Relaxed structures: P63/mmc BN(0001) on R-3m Sr2NBr(10-14)

12 cells of BN(0001) on 2 of Sr2NBr(10-14), with [1-210] along [1-210]; the film is strained by +4.5% and −1.1% in the plane and +0.6% along its normal. The learned potential PET-MAD placed the film on the substrate, for up to three pairs of terminations. DFT then relaxed up to 6 Å on each side of the interface, with the rest of the substrate held and the rest of the film rigid, and the same atoms of each slab alone.

The strained slab of P63/mmc BN(0001) alone (72 B and 72 N atoms), relaxed in r2SCAN+rVV10:
144
Lattice="7.8461 0 0 0 8.5768 0 0 0 30.24" pbc="T T F"
B 2.148 0.404 6.748
B 4.763 0.404 6.749
B 7.379 0.404 6.748
N 0.84 1.105 6.747
N 3.455 1.106 6.747
N 6.07 1.105 6.747
B 0.84 2.548 6.748
B 3.455 2.548 6.748
B 6.07 2.548 6.748
N 2.147 3.25 6.747
N 4.762 3.25 6.747
N 7.378 3.249 6.747
B 2.147 4.692 6.748
B 4.763 4.692 6.748
B 7.378 4.692 6.748
N 0.839 5.394 6.747
N 3.454 5.394 6.747
N 6.069 5.394 6.747
B 0.839 6.837 6.749
B 3.455 6.836 6.748
B 6.07 6.836 6.748
N 2.147 7.539 6.747
N 4.762 7.538 6.747
N 7.377 7.539 6.747
N 2.144 0.442 10.105
N 4.759 0.441 10.105
N 7.374 0.441 10.105
B 0.836 1.142 10.105
B 3.451 1.143 10.106
B 6.066 1.143 10.106
N 0.835 2.585 10.105
N 3.451 2.586 10.105
N 6.066 2.586 10.105
B 2.143 3.287 10.105
B 4.758 3.287 10.105
B 7.374 3.287 10.106
N 2.143 4.73 10.105
N 4.759 4.73 10.105
N 7.374 4.73 10.105
B 0.836 5.431 10.105
B 3.451 5.431 10.105
B 6.067 5.431 10.105
N 0.836 6.874 10.105
N 3.451 6.874 10.105
N 6.066 6.874 10.105
B 2.143 7.575 10.106
B 4.759 7.575 10.105
B 7.374 7.575 10.106
B 2.133 0.427 13.495
B 4.748 0.427 13.495
B 7.363 0.427 13.495
N 0.825 1.129 13.495
N 3.441 1.129 13.495
N 6.056 1.129 13.495
B 0.825 2.572 13.495
B 3.44 2.572 13.495
B 6.056 2.572 13.495
N 2.133 3.273 13.495
N 4.748 3.273 13.495
N 7.364 3.273 13.495
B 2.133 4.716 13.495
B 4.748 4.716 13.495
B 7.363 4.716 13.495
N 0.825 5.417 13.495
N 3.441 5.417 13.495
N 6.056 5.417 13.495
B 0.825 6.86 13.495
B 3.44 6.86 13.495
B 6.056 6.86 13.495
N 2.133 7.561 13.495
N 4.748 7.561 13.495
N 7.364 7.561 13.495
N 2.129 0.434 16.751
N 4.745 0.434 16.751
N 7.36 0.434 16.751
B 0.822 1.135 16.751
B 3.437 1.135 16.751
B 6.053 1.135 16.751
N 0.822 2.578 16.751
N 3.437 2.578 16.751
N 6.052 2.578 16.751
B 2.13 3.279 16.751
B 4.745 3.279 16.751
B 7.36 3.279 16.751
N 2.129 4.722 16.751
N 4.745 4.722 16.751
N 7.36 4.722 16.751
B 0.822 5.424 16.751
B 3.437 5.424 16.751
B 6.053 5.424 16.751
N 0.822 6.866 16.751
N 3.437 6.866 16.751
N 6.052 6.866 16.751
B 2.13 7.568 16.751
B 4.745 7.568 16.751
B 7.36 7.568 16.751
B 2.139 0.412 20.142
B 4.754 0.412 20.142
B 7.37 0.412 20.142
N 0.831 1.114 20.142
N 3.447 1.114 20.142
N 6.062 1.114 20.142
B 0.831 2.556 20.142
B 3.446 2.556 20.142
B 6.062 2.556 20.142
N 2.139 3.258 20.142
N 4.754 3.258 20.142
N 7.37 3.258 20.142
B 2.139 4.7 20.142
B 4.754 4.7 20.142
B 7.37 4.7 20.142
N 0.831 5.402 20.142
N 3.447 5.402 20.142
N 6.062 5.402 20.142
B 0.831 6.844 20.142
B 3.446 6.844 20.142
B 6.062 6.844 20.142
N 2.139 7.546 20.142
N 4.754 7.546 20.142
N 7.37 7.546 20.142
N 2.14 0.454 23.493
N 4.756 0.454 23.493
N 7.371 0.454 23.493
B 0.833 1.156 23.492
B 3.449 1.156 23.492
B 6.064 1.156 23.492
N 0.833 2.598 23.493
N 3.448 2.598 23.493
N 6.064 2.598 23.493
B 2.141 3.3 23.492
B 4.756 3.3 23.492
B 7.372 3.3 23.492
N 2.14 4.742 23.493
N 4.756 4.742 23.493
N 7.371 4.742 23.493
B 0.833 5.445 23.492
B 3.449 5.445 23.492
B 6.064 5.445 23.492
N 0.833 6.887 23.493
N 3.448 6.887 23.493
N 6.064 6.887 23.493
B 2.141 7.589 23.492
B 4.756 7.589 23.492
B 7.372 7.589 23.492
